Relaxed surfaces of BaO (F-43m)

Miller indices refer to the conventional cell with roughly a = 6.1 Å. A slab's termination, or an adsorbate's site, needn't be the most stable one. Unless it was free, the lattice is the bulk crystal's, which may come from another functional.

A (110) slab (7 Ba and 7 O atoms), relaxed in r2SCAN:
14
Lattice="4.1896 0 0 0 5.9251 0 0 0 28.3689" pbc="T T F"
Ba 0 0.01 7.926
O 2.095 1.244 8.192
O 0 4.481 9.938
Ba 2.095 2.986 10.006
Ba 0 0.049 12.074
O 2.095 1.528 12.123
Ba 2.095 3.028 14.184
O 0 4.519 14.184
O 2.095 1.528 16.246
Ba 0 0.049 16.295
Ba 2.095 2.986 18.363
O 0 4.481 18.431
O 2.095 1.244 20.177
Ba 0 0.01 20.443

A (211) slab (13 Ba and 13 O atoms), relaxed in r2SCAN with the first 10 atoms held:
26
Lattice="4.1896 0 0 0 10.2625 0 0 0 30.3134" pbc="T T F"
Ba 2.095 0 12.738
O 2.095 7.697 12.738
O 0 4.276 13.947
Ba 0 6.842 13.947
O 2.095 0.855 15.157
Ba 2.095 3.421 15.157
Ba 0 0 16.366
O 0 7.697 16.366
O 2.095 4.276 17.576
Ba 2.095 6.842 17.576
Ba 2.25 3.84 8.082
O 0.145 2.676 8.514
Ba 0.074 0.178 9.228
O 2.218 8.972 9.456
O 2.258 4.798 10.296
Ba 1.187 7.112 10.51
Ba 0.094 3.531 11.413
O 0.013 0.982 11.611
O 0 0.905 18.688
Ba 0 3.457 19.064
Ba 2.095 0.319 19.835
O 2.095 7.83 20.09
O 2.095 2.594 20.775
Ba 0 7.414 21.302
O 0 5.175 22.089
Ba 2.095 3.948 22.603

A (331) slab (11 Ba and 11 O atoms), relaxed in r2SCAN with the first 8 atoms held:
22
Lattice="4.1896 0 0 2.0948 9.1311 0 0 0 29.7328" pbc="T T F"
Ba 4.19 0.961 12.318
O 4.19 5.767 13.337
Ba 2.095 4.325 13.677
O 0 0 14.697
Ba 4.19 7.689 15.036
O 2.095 3.364 16.056
Ba 4.19 1.922 16.396
O 4.19 6.728 17.415
Ba 2.095 8.969 8.305
O 2.095 1.048 8.408
Ba 2.095 3.299 9.588
O 4.19 4.638 9.62
O 2.095 8.136 10.637
Ba 4.19 6.699 10.951
O 2.095 2.384 12.13
Ba 2.095 5.276 17.72
O 4.19 1.044 18.902
Ba 4.19 8.646 19.059
O 2.095 4.19 20.229
Ba 4.19 2.841 20.507
O 4.19 7.293 21.167
Ba 2.095 6.231 21.776

A (210) slab (24 Ba and 24 O atoms), relaxed in r2SCAN with the first 22 atoms held:
48
Lattice="7.2567 0 0 -2.4189 10.8176 0 0 0 31.6986" pbc="T T F"
O 0 1.623 12.537
O 2.419 7.031 12.537
Ba 4.838 1.082 13.2
Ba 0 6.491 13.2
O 3.628 3.245 13.862
O -1.209 8.654 13.862
Ba 1.209 2.704 14.524
Ba 3.628 8.113 14.524
O 0 4.868 15.187
O 2.419 10.277 15.187
Ba 4.838 4.327 15.849
Ba 0 9.736 15.849
O 1.209 1.082 16.512
O 3.628 6.491 16.512
Ba 6.047 0.541 17.174
Ba 1.209 5.95 17.174
O 4.838 2.704 17.837
O 0 8.113 17.837
Ba 2.419 2.164 18.499
Ba 4.838 7.572 18.499
O 1.209 4.327 19.162
O 3.628 9.736 19.162
Ba 4.734 10.288 8.041
O 3.563 8.372 8.871
O 6.165 1.355 9.113
Ba 5.515 6.933 9.102
Ba 3.662 1.263 9.368
O -0.701 9.151 9.361
O 2.589 3.274 10.163
Ba 0.074 3.145 10.515
Ba 1.696 8.435 10.465
O -1.173 5.539 11.065
O 1.148 10.708 11.428
Ba -1.289 10.255 11.838
Ba 3.646 4.805 11.857
Ba 1.273 8.988 19.818
Ba 5.901 3.984 19.998
O 2.537 0.358 20.237
Ba 0.002 0.456 20.691
O 4.617 6.163 20.7
Ba 2.167 5.25 21.354
O 0.671 7.31 21.705
O 5.64 2.197 21.863
Ba 3.299 1.109 22.416
Ba -1.496 7.794 22.388
O 1.758 2.981 22.666
O -1.738 10.525 22.927
Ba -0.078 1.974 23.762
